Relaxed structures from a DFT study of interstitial H near the interface of Si3N4 on the polar faces of Al0.25Ga0.75N

They can include metastable forms and reference structures, such as a clean host or a free molecule. Learned potentials proposed many of the starting structures, and made any amorphous part.

A periodic cell (Al40Ga110H43N292Si100, net moment 1 μB), relaxed in HSE06:
585
Lattice="11.0371 11.4701 0 -11.9201 11.4701 0 -0.3003 -0.2072 23.7841" pbc="T T T"
H -4.191 10.309 0.019
H 7.308 10.341 0.014
N 0.038 6.629 0.533
N -1.722 12.667 0.467
N 9.756 12.67 0.476
N -0.403 18.098 0.526
N -2.305 4.407 0.679
N -2.749 15.872 0.665
N 0.75 3.52 0.836
N 2.122 8.897 0.842
N -0.917 9.678 0.824
N -7.176 11.074 0.769
N 4.308 11.074 0.768
N -4.931 13.445 0.794
N 6.551 13.449 0.803
N -8.091 14.182 0.829
N 3.392 14.182 0.829
N 0.312 14.986 0.827
N -5.836 16.493 0.755
N 5.649 16.494 0.764
N 1.68 20.371 0.842
N -1.358 21.149 0.828
N -3.175 7.37 0.919
N -6.237 8.04 0.915
N 5.239 8.04 0.903
N -3.618 18.84 0.911
N 3.097 5.803 0.958
N -4.01 10.417 1.004
N 7.475 10.425 1.004
N -10.287 11.883 0.96
N 1.198 11.881 0.951
N 2.662 17.272 0.951
Ga -3.179 13.961 1.236
Ga 8.303 13.966 1.247
Ga -1.34 7.855 1.333
Al -2.229 10.965 1.314
Al 9.255 10.968 1.325
Al -0.034 13.142 1.348
Ga -1.781 19.324 1.327
Al 0.404 1.677 1.359
Ga -0.527 4.87 1.394
Ga -3.645 5.571 1.443
Al 4.76 6.266 1.446
Ga 1.786 7.048 1.372
Al 0.838 10.186 1.419
Ga -5.385 11.74 1.421
Ga 6.098 11.743 1.426
Ga -8.56 12.36 1.435
Ga 2.923 12.36 1.432
Ga -6.235 14.656 1.389
Ga 5.247 14.659 1.397
Ga -0.971 16.332 1.376
Ga -4.09 17.035 1.423
Ga 1.351 18.519 1.36
Al 0.394 21.657 1.427
Ga 2.577 4.092 1.456
Ga -4.493 8.628 1.545
Ga 6.981 8.635 1.524
Ga -7.581 9.327 1.496
Ga 3.899 9.328 1.492
Ga 2.139 15.562 1.451
Al 4.322 17.736 1.452
N -2.253 10.93 3.231
N 9.231 10.93 3.243
N -3.131 13.974 3.244
N 0.356 1.753 3.275
N -0.515 4.844 3.307
N -1.378 7.837 3.292
N 0.86 10.07 3.326
N -0.083 13.214 3.263
N 8.353 13.981 3.257
N -6.265 14.781 3.347
N -0.958 16.296 3.285
N -4.103 16.997 3.342
N -1.821 19.298 3.288
N 0.413 21.54 3.335
N 2.572 4.051 3.402
N -3.653 5.544 3.366
N 4.824 6.326 3.366
N 1.731 7.109 3.368
N 6.939 8.617 3.431
N -7.586 9.317 3.422
N 3.895 9.319 3.417
N -5.398 11.668 3.368
N 6.089 11.67 3.374
N -8.432 12.418 3.383
N 3.055 12.42 3.379
N 5.222 14.787 3.357
N 2.135 15.52 3.397
N 4.386 17.795 3.372
N 1.3 18.58 3.354
N -4.533 8.609 3.452
Al 3.039 5.826 3.916
Ga -0.933 9.643 3.928
Ga -10.238 11.912 3.922
Ga 1.248 11.909 3.912
Ga -1.822 12.704 3.935
Ga -4.926 13.476 3.921
Ga 6.558 13.479 3.93
Ga -2.72 15.746 3.935
Al 2.602 17.294 3.914
Ga -3.615 18.795 3.932
Ga -1.376 21.106 3.939
Ga 0.801 3.518 3.966
Ga -2.276 4.284 3.951
Ga -0.034 6.605 3.991
Ga -3.149 7.338 3.977
Al -6.266 8.075 4.015
Al 5.213 8.075 4.007
Al 2.139 8.85 3.994
Ga -4.027 10.43 3.967
Ga 7.457 10.429 3.973
Ga -7.138 11.138 4.036
Ga 4.348 11.139 4.035
Ga 9.658 12.707 3.95
Ga -8.022 14.219 3.984
Ga 3.463 14.22 3.986
Ga 0.364 14.977 3.952
Al -5.84 16.515 3.96
Al 5.647 16.522 3.974
Ga -0.461 18.051 3.951
Al 1.693 20.319 3.999
N 2.997 5.84 5.844
N -5.829 16.495 5.843
N 2.561 17.305 5.843
N -1.377 1.216 5.904
N 0.773 3.543 5.922
N -2.226 4.298 5.901
N -0.032 6.557 5.941
N -3.145 7.358 5.913
N -6.292 8.126 5.895
N 5.191 8.124 5.888
N 2.167 8.847 5.896
N -0.942 9.645 5.879
N -4.058 10.449 5.919
N 7.436 10.446 5.929
N -10.235 11.922 5.896
N 1.261 11.918 5.886
N -1.821 12.686 5.888
N -4.936 13.419 5.894
N 6.551 13.421 5.904
N -8.033 14.213 5.924
N 3.458 14.213 5.927
N 0.343 14.987 5.904
N -2.67 15.754 5.886
N 5.667 16.508 5.859
N -0.448 17.976 5.885
N -3.632 18.796 5.851
N 1.712 20.317 5.904
N -1.393 21.077 5.906
N -7.115 11.122 5.987
N 4.378 11.124 5.986
Ga -1.831 19.247 6.396
Ga -2.714 2.496 6.513
Ga 2.569 4.05 6.52
Al -0.496 4.802 6.524
Ga -3.606 5.556 6.497
Ga 4.773 6.313 6.508
Al 1.722 7.091 6.488
Ga -1.367 7.87 6.532
Ga -4.507 8.64 6.504
Ga 6.978 8.633 6.493
Al -7.593 9.358 6.529
Al 3.897 9.36 6.52
Ga 0.834 10.138 6.545
Ga -2.268 10.908 6.54
Al -5.376 11.675 6.529
Al 6.117 11.674 6.539
Ga -3.16 13.953 6.505
Ga -6.259 14.716 6.526
Ga 5.23 14.723 6.532
Ga 2.129 15.511 6.515
Al -0.931 16.235 6.505
Ga -4.063 17 6.477
Ga 4.331 17.785 6.513
Al 1.276 18.552 6.478
Ga 0.386 1.738 6.566
Ga -10.66 10.14 6.571
Ga 9.226 10.903 6.571
Ga -8.471 12.429 6.562
Ga 3.017 12.427 6.562
Ga -0.051 13.189 6.55
N -1.941 18.912 8.26
N -0.49 4.8 8.421
N -3.658 5.565 8.433
N 1.726 7.096 8.379
N -4.54 8.626 8.448
N 6.956 8.621 8.443
N -7.569 9.324 8.42
N 3.926 9.328 8.412
N -5.385 11.677 8.433
N 6.112 11.678 8.445
N -3.165 13.945 8.447
N -0.911 16.163 8.402
N -4.143 16.94 8.412
N 1.27 18.564 8.374
N 0.424 1.724 8.541
N -2.732 2.535 8.454
N 2.615 4.016 8.482
N -6.657 6.314 8.474
N 4.827 6.313 8.47
N -1.376 7.91 8.474
N 0.85 10.179 8.518
N -10.585 10.263 8.54
N -2.267 10.903 8.491
N 9.224 10.979 8.523
N -8.472 12.492 8.523
N 2.989 12.465 8.525
N -0.017 13.135 8.521
N -6.297 14.736 8.484
N 5.191 14.753 8.491
N 2.173 15.471 8.478
H -1.719 19.826 8.711
Ga -2.285 4.334 9.033
Ga -0.039 6.61 9.026
Ga -3.169 7.366 9.017
Al -6.262 8.09 9.029
Al 5.225 8.09 9.024
Ga -2.724 15.75 9.013
Al -5.84 16.473 9.049
Ga -0.454 17.951 9.01
Ga -3.699 18.726 9.003
Ga -1.4 1.302 9.124
Ga 0.847 3.538 9.136
Al -5.375 5.035 9.051
Ga 3.022 5.821 9.089
Ga -9.347 8.866 9.127
Ga 2.159 8.854 9.108
Ga -4.052 10.405 9.083
Ga 7.459 10.406 9.109
Ga -7.168 11.13 9.064
Ga 4.323 11.13 9.065
Ga -1.829 12.691 9.104
Ga -4.943 13.459 9.087
Ga 6.541 13.47 9.094
Al -8.017 14.238 9.104
Al 3.46 14.225 9.1
Ga 0.416 14.938 9.129
Ga 2.579 17.283 9.085
Ga -0.917 9.69 9.189
Al 1.285 11.906 9.166
Al -10.159 11.981 9.18
Ga -1.269 21.46 9.44
N -5.354 5.007 10.946
N -3.137 7.389 10.926
N -6.269 8.089 10.917
N 5.22 8.091 10.912
N -2.721 15.785 10.94
N -5.787 16.476 10.943
N -0.463 18.122 10.927
N -3.568 18.862 10.902
N -2.286 4.332 10.958
N 2.97 5.852 11.037
N -0.016 6.651 10.95
N -4.046 10.413 11.047
N 4.272 11.049 11.007
N -7.209 11.055 11.006
N -1.848 12.764 11.047
N 3.46 14.239 11.001
N -8.008 14.254 11.005
N 2.516 17.321 11.034
N -1.412 1.334 11.069
N 0.824 3.517 11.132
N -9.308 8.829 11.096
N 2.183 8.81 11.077
N 7.45 10.427 11.074
N 1.251 11.92 11.09
N -10.21 11.959 11.105
N -4.879 13.453 11.06
N 6.596 13.46 11.065
N 0.38 14.964 11.128
N -0.918 9.757 11.209
N -1.334 21.355 11.42
Ga -0.511 4.878 11.531
Ga -0.952 16.341 11.521
Al -2.7 2.605 11.587
Ga -3.623 5.632 11.587
Ga -6.701 6.277 11.557
Ga 4.789 6.277 11.556
Ga -1.381 7.906 11.604
Ga -4.498 8.601 11.566
Ga 6.994 8.604 11.561
Al -7.55 9.271 11.602
Al 3.932 9.266 11.599
Ga -5.449 11.64 11.592
Ga 6.026 11.644 11.597
Al -0.086 13.175 11.646
Al -3.129 14.05 11.57
Ga -6.24 14.708 11.634
Ga 5.224 14.706 11.628
Ga -4.048 17.095 11.576
Ga -1.808 19.432 11.568
Al 0.359 1.731 11.657
Al 1.671 7.078 11.676
Ga 3.038 12.439 11.703
Ga -8.421 12.46 11.708
Al 1.221 18.558 11.671
Ga 2.608 4.072 11.784
Ga -2.345 11.028 11.753
Ga 2.16 15.533 11.779
Ga 0.946 10.118 11.866
Ga 9.114 11.096 11.861
Ga -10.493 10.168 11.956
H 0.24 1.529 13.235
H -0.205 12.97 13.224
H -8.17 12.613 13.295
H 3.277 12.6 13.288
N -2.551 2.961 13.396
N 6.978 8.272 13.445
N -5.822 11.491 13.424
N 5.657 11.515 13.432
N -2.972 14.416 13.377
N -1.12 16.671 13.447
N -0.686 5.207 13.458
N -3.405 5.779 13.501
N -6.47 6.108 13.455
N 5.01 6.105 13.455
N 1.388 7.16 13.549
N -1.491 7.82 13.497
N -4.502 8.284 13.454
N -3.843 17.236 13.49
N 0.943 18.644 13.545
N -1.936 19.276 13.471
N -7.419 8.688 13.558
N 4.057 8.69 13.552
N 2.95 4.284 13.662
N -6.345 14.615 13.734
N 5.125 14.619 13.731
N 2.506 15.755 13.657
N 1.573 9.835 13.816
N -2.899 11.476 13.807
N 8.571 11.505 13.847
H -0.022 4.542 13.88
Si -2.33 4.579 13.937
H -7.214 9.621 13.949
H 4.262 9.622 13.944
N -9.866 9.852 13.853
H 6.096 14.871 13.944
Si -2.764 16.036 13.922
H -0.456 16.006 13.87
Si -3.086 7.42 14.01
Si -5.991 7.617 14.043
Si 5.488 7.615 14.039
H -5.376 14.869 13.955
Si -3.525 18.88 13.996
Si -0.218 6.847 14.117
Si -0.664 18.317 14.104
Si -7.369 16.126 14.217
Si 4.105 16.129 14.215
H 0.448 2.66 14.307
Si 2.382 8.35 14.313
H 0.011 14.119 14.304
Si 1.948 19.818 14.323
H -2.16 10.985 14.359
H 9.312 11.01 14.395
Si -6.315 12.824 14.448
Si -4.523 11.197 14.489
Si 6.945 11.22 14.509
Si 5.153 12.839 14.458
Si -3.078 13.199 14.563
Si 8.385 13.226 14.594
N 0.554 3.4 15.012
N 0.114 14.861 15.005
Si 2.174 3.913 15.127
Si -10.573 10.615 15.133
Si 0.898 10.607 15.112
N -4.658 12.864 15.145
Si 1.732 15.38 15.123
N 6.805 12.882 15.171
N -10.394 12.287 15.39
N 1.084 12.279 15.381
N -0.805 10.654 15.532
N -1.243 22.132 15.539
N -2.273 4.328 15.603
N -2.714 15.79 15.589
N -3.017 7.862 15.716
N -8.55 14.222 15.709
N 2.928 14.218 15.705
N -3.458 19.333 15.705
N -1.379 1.852 15.78
N -5.792 7.659 15.755
N 5.686 7.663 15.75
N -4.893 10.186 15.79
N 6.582 10.189 15.791
N 4.212 11.949 15.773
N -7.26 11.951 15.771
N -1.819 13.312 15.764
N -0.389 6.795 15.869
N -7.22 16.314 15.949
N 4.253 16.313 15.948
N -0.834 18.265 15.859
Si -0.858 3.472 16.03
N -8.673 8.047 16.014
N 2.807 8.053 16.005
Si -1.302 14.932 16.02
Si -0.097 0.82 16.144
Si -0.539 12.282 16.135
Si -8.893 12.662 16.147
Si 2.58 12.658 16.145
H -2.438 5.114 16.216
H -2.877 16.58 16.196
N 1.944 5.261 16.256
Si -4.448 8.596 16.292
Si 7.033 8.597 16.285
N 1.499 16.729 16.25
Si 4.371 7.937 16.745
N 1.282 10.026 16.75
Si -2.119 19.059 16.742
Si -1.676 7.588 16.751
Si -7.106 7.935 16.75
N -10.197 10.03 16.765
Si -6.212 10.874 16.777
Si 5.262 10.874 16.781
Si -7.387 14.823 16.843
Si 4.087 14.822 16.843
H -5.51 13.532 16.924
H 5.965 13.533 16.927
Si 0.489 5.759 17.009
Si 0.043 17.227 16.999
Si 3.437 5.403 17.057
Si 2.991 16.873 17.055
Si -0.368 10.203 17.151
Si -0.812 21.678 17.159
Si 2.506 9.165 17.447
N -7.239 9.583 17.378
N 4.238 9.582 17.379
N -0.41 4.224 17.473
Si -8.97 9.165 17.452
N -0.856 15.69 17.462
N -6.234 13.837 17.58
N 5.24 13.837 17.582
H -4.67 6.056 17.698
H -5.112 17.527 17.69
N -1.182 8.92 17.791
N -9.328 12.836 17.791
N 2.144 12.836 17.788
N -1.628 20.39 17.788
N -0.148 0.323 17.866
N -2.079 6.437 17.945
N -0.589 11.789 17.859
N -2.521 17.907 17.937
N 4.051 6.711 17.951
N -4.402 8.775 18.007
N 7.079 8.776 18.002
N -5.08 11.598 18.033
N 6.397 11.599 18.033
N 3.609 18.179 17.953
N 3.494 4.015 18.062
N 3.048 15.484 18.06
H -9.885 12.098 18.193
H 1.582 12.101 18.189
N 0.601 6.754 18.442
N 0.158 18.223 18.434
H -3.179 13.618 18.527
H 8.298 13.623 18.539
Si -3.992 17.469 18.644
Si -3.55 6 18.652
Si -4.115 10.367 18.732
Si 7.363 10.368 18.729
Si -9.247 14.209 18.798
Si 2.23 14.208 18.796
Si -1.417 3.898 18.91
Si -1.86 15.366 18.9
N -1.83 2.217 18.984
Si -6.02 12.757 19.009
Si 5.458 12.759 19.01
N -2.271 13.685 18.976
N -3.124 4.437 19.202
Si -0.912 6.52 19.23
N -9.369 8.847 19.187
N 2.108 8.849 19.184
N -3.567 15.906 19.194
Si -1.355 17.989 19.222
Si -1.119 0.691 19.281
Si -1.558 12.16 19.274
N -2.505 10.678 19.353
N 8.972 10.679 19.354
Si -1.373 9.303 19.489
Si -1.818 20.772 19.488
Si -4.98 8.131 19.569
Si 6.499 8.13 19.564
Si 4.27 6.285 19.67
Si 3.828 17.754 19.672
N 1.3 3.036 19.827
Si 1.6 7.271 19.789
N -6.942 11.41 19.811
N 4.537 11.411 19.81
N 0.857 14.505 19.823
Si 1.157 18.738 19.784
N -0.547 4.986 19.936
N -0.99 16.454 19.927
N -8.106 13.768 19.979
N 3.373 13.77 19.978
N -6.5 16.381 20.027
N 4.979 16.382 20.029
N 2.561 5.867 20.127
N -3.984 6.867 20.102
N -6.587 7.931 20.121
N 4.893 7.931 20.119
N 2.117 17.335 20.123
N -4.426 18.335 20.094
N -1.585 7.78 20.172
N -4.842 9.758 20.171
N 6.637 9.757 20.167
N -5.525 13.961 20.222
N 5.954 13.961 20.225
N -2.027 19.248 20.167
Si -4.376 4.061 20.296
Si -4.819 15.532 20.288
N -0.027 9.893 20.439
Si -9.763 10.066 20.424
Si 1.718 10.067 20.422
N -9.784 11.792 20.358
N 1.697 11.793 20.356
N -0.471 21.363 20.436
Si 1.125 4.664 20.47
Si 0.682 16.132 20.464
Si 4.782 9.745 20.65
Si -7.028 14.842 20.611
Si 4.452 14.843 20.613
Si -6.697 9.745 20.652
Si -8.151 12.206 20.653
Si 3.329 12.207 20.652
Si 1.127 1.603 20.905
Si 0.686 13.072 20.902
N -0.491 0.937 21.001
H -0.384 10.707 20.953
N -0.931 12.407 20.995
H -0.827 22.176 20.951
Si -2.79 7.377 21.321
Si -3.232 18.844 21.314
H -0.296 19.693 21.346
N 0.693 7.365 21.401
H 0.147 8.224 21.351
N 0.25 18.834 21.396
N -8.341 9.892 21.518
N 3.14 9.892 21.517
Si -4.219 10.094 21.768
Si 7.26 10.091 21.765
N -4.134 4.326 22.035
N -3.548 11.747 22.017
N 7.932 11.745 22.021
N -4.577 15.796 22.027
N 0.771 4.829 22.184
N -1.937 6.03 22.214
N -3.283 8.744 22.177
N 8.196 8.74 22.172
N 0.328 16.298 22.177
N -2.379 17.498 22.206
N -5.95 10.152 22.254
N 5.531 10.151 22.251
H -4.352 12.296 22.337
H 7.127 12.293 22.337
N -7.856 12.411 22.331
N 3.626 12.411 22.33
N -7.417 15.114 22.265
N 4.065 15.115 22.268
Si -1.669 1.254 22.38
N 1.664 2.297 22.395
N -1.373 3.034 22.384
H -6.018 6.139 22.396
H 5.458 6.14 22.389
Si -2.109 12.723 22.373
N 1.227 13.767 22.39
N -1.812 14.502 22.375
Si -0.171 6.239 22.494
Si -0.613 17.707 22.487
Si -2.524 4.405 22.69
Si -2.965 15.872 22.678
Si -7.43 10.829 22.804
Si 4.052 10.829 22.803
Si -6.162 16.22 22.785
Si 5.319 16.22 22.794
Si 0.365 3.349 22.896
Si -8.503 13.882 22.893
Si 2.98 13.882 22.893
Si -0.074 14.817 22.888
H 1.891 8.677 23.606
H -1.265 9.452 23.586
H 1.449 20.162 23.606
H -1.705 20.929 23.59
H -3.529 7.325 23.694
H -6.507 7.885 23.68
H 4.961 7.882 23.667
H -3.967 18.797 23.686
